Relaxed structures: Rh2ZnIn5

Films of Rh2ZnIn5 with (001) faces were cut to different thicknesses. Each has the bulk's composition, and bare surfaces. The in-plane lattice was held at the bulk's, and all atoms relaxed.

Rh2ZnIn5 (P42/m), relaxed in r2SCAN+rVV10:
{"group": "P4_2/m", "cell": {"a": 6.877, "c": 7.157}, "sites": [["In", "2b", 0.5, 0.5, 0], ["In", "8k", 0.147, 0.6702, 0.2362], ["Rh", "4j", 0.1541, 0.343, 0], ["Zn", "2a", 0, 0, 0]]}

The (001) surface of Rh2ZnIn5 (P42/m), 3.6 Å film, relaxed in r2SCAN:
8
Lattice="6.902 0 0 0 6.902 0 0 0 16.385" pbc="T T F"
In 5.791 2.203 6.563
In 1.111 4.699 6.563
Zn 0 0 8.193
Rh 1 2.413 8.193
In 3.451 3.451 8.193
Rh 5.902 4.488 8.193
In 5.791 2.203 9.822
In 1.111 4.699 9.822

The (001) surface of Rh2ZnIn5 (P42/m), 3.6 Å film, relaxed in PBEsol:
8
Lattice="6.8653 0 0 0 6.8653 0 0 0 16.385" pbc="T T F"
In 5.753 2.191 6.582
In 1.112 4.675 6.582
Zn 0 0 8.193
Rh 0.999 2.395 8.193
In 3.433 3.433 8.193
Rh 5.866 4.471 8.193
In 5.753 2.191 9.803
In 1.112 4.675 9.803

The (001) surface of Rh2ZnIn5 (P42/m), 3.6 Å film, relaxed in r2SCAN+rVV10:
8
Lattice="6.8779 0 0 0 6.8779 0 0 0 16.385" pbc="T T F"
In 5.767 2.195 6.571
In 1.11 4.683 6.571
Zn 0 0 8.193
Rh 0.999 2.4 8.193
In 3.439 3.439 8.193
Rh 5.879 4.478 8.193
In 5.767 2.195 9.814
In 1.11 4.683 9.814

The (001) surface of Rh2ZnIn5 (P42/m), 7.1 Å film, relaxed in r2SCAN:
16
Lattice="6.902 0 0 0 6.902 0 0 0 19.9567" pbc="T T F"
In 5.882 2.14 6.566
In 1.02 4.762 6.566
In 3.451 3.451 7.852
Zn 0 0 8.196
Rh 1.043 2.409 8.266
Rh 5.859 4.493 8.266
In 5.819 2.317 9.894
In 1.083 4.585 9.894
In 2.317 1.083 10.062
In 4.585 5.819 10.062
Rh 4.493 1.043 11.691
Rh 2.409 5.859 11.691
Zn 0 0 11.761
In 3.451 3.451 12.105
In 2.14 1.02 13.391
In 4.762 5.882 13.391

The (001) surface of Rh2ZnIn5 (P42/m), 7.1 Å film, relaxed in PBEsol:
16
Lattice="6.8653 0 0 0 6.8653 0 0 0 19.9567" pbc="T T F"
In 5.838 2.129 6.585
In 1.027 4.737 6.585
In 3.433 3.433 7.9
Zn 0 0 8.225
Rh 1.03 2.401 8.265
Rh 5.835 4.464 8.265
In 5.787 2.301 9.902
In 1.079 4.565 9.902
In 2.301 1.079 10.055
In 4.565 5.787 10.055
Zn 0 0 11.732
Rh 4.464 1.03 11.691
Rh 2.401 5.835 11.691
In 3.433 3.433 12.056
In 2.129 1.027 13.372
In 4.737 5.838 13.372

The (001) surface of Rh2ZnIn5 (P42/m), 7.1 Å film, relaxed in r2SCAN+rVV10:
16
Lattice="6.8779 0 0 0 6.8779 0 0 0 19.9567" pbc="T T F"
In 5.849 2.126 6.583
In 1.029 4.752 6.583
In 3.439 3.439 7.872
Zn 0 0 8.213
Rh 1.037 2.402 8.268
Rh 5.841 4.476 8.268
In 5.802 2.311 9.902
In 1.076 4.567 9.902
In 2.311 1.076 10.054
In 4.567 5.802 10.054
Zn 0 0 11.743
Rh 4.476 1.037 11.689
Rh 2.402 5.841 11.689
In 3.439 3.439 12.084
In 2.126 1.029 13.373
In 4.752 5.849 13.373

The (001) surface of Rh2ZnIn5 (P42/m), 10.7 Å film, relaxed in r2SCAN:
24
Lattice="6.902 0 0 0 6.902 0 0 0 23.5283" pbc="T T F"
In 5.919 2.183 6.501
In 0.983 4.719 6.501
In 3.451 3.451 7.835
Zn 0 0 8.127
Rh 1.053 2.408 8.264
Rh 5.849 4.494 8.264
In 5.801 2.256 9.81
In 1.101 4.646 9.81
In 2.3 1.014 10.023
In 4.602 5.888 10.023
Zn 0 0 11.764
Rh 4.533 1.048 11.764
In 3.451 3.451 11.764
Rh 2.369 5.854 11.764
In 2.3 1.014 13.505
In 4.602 5.888 13.505
In 5.801 2.256 13.719
In 1.101 4.646 13.719
Rh 1.053 2.408 15.264
Rh 5.849 4.494 15.264
Zn 0 0 15.401
In 3.451 3.451 15.693
In 5.919 2.183 17.028
In 0.983 4.719 17.028

The (001) surface of Rh2ZnIn5 (P42/m), 10.7 Å film, relaxed in PBEsol:
24
Lattice="6.8653 0 0 0 6.8653 0 0 0 23.5283" pbc="T T F"
In 5.867 2.171 6.538
In 0.998 4.695 6.538
In 3.433 3.433 7.903
Zn 0 0 8.166
Rh 1.038 2.401 8.276
Rh 5.827 4.464 8.276
In 5.771 2.24 9.834
In 1.094 4.625 9.834
In 2.285 1.017 10.031
In 4.58 5.849 10.031
Zn 0 0 11.764
Rh 4.495 1.03 11.764
In 3.433 3.433 11.764
Rh 2.37 5.835 11.764
In 2.285 1.017 13.498
In 4.58 5.849 13.498
In 5.771 2.24 13.694
In 1.094 4.625 13.694
Rh 1.038 2.401 15.252
Rh 5.827 4.464 15.252
Zn 0 0 15.363
In 3.433 3.433 15.626
In 5.867 2.171 16.99
In 0.998 4.695 16.99

The (001) surface of Rh2ZnIn5 (P42/m), 10.7 Å film, relaxed in r2SCAN+rVV10:
24
Lattice="6.8779 0 0 0 6.8779 0 0 0 23.5283" pbc="T T F"
In 5.888 2.17 6.529
In 0.99 4.708 6.529
In 3.439 3.439 7.863
Zn 0 0 8.155
Rh 1.047 2.4 8.276
Rh 5.83 4.478 8.276
In 5.783 2.251 9.826
In 1.094 4.627 9.826
In 2.294 1.012 10.029
In 4.584 5.866 10.029
Zn 0 0 11.764
Rh 4.513 1.042 11.764
In 3.439 3.439 11.764
Rh 2.364 5.836 11.764
In 2.294 1.012 13.5
In 4.584 5.866 13.5
In 5.783 2.251 13.702
In 1.094 4.627 13.702
Rh 1.047 2.4 15.253
Rh 5.83 4.478 15.253
Zn 0 0 15.373
In 3.439 3.439 15.666
In 5.888 2.17 17
In 0.99 4.708 17
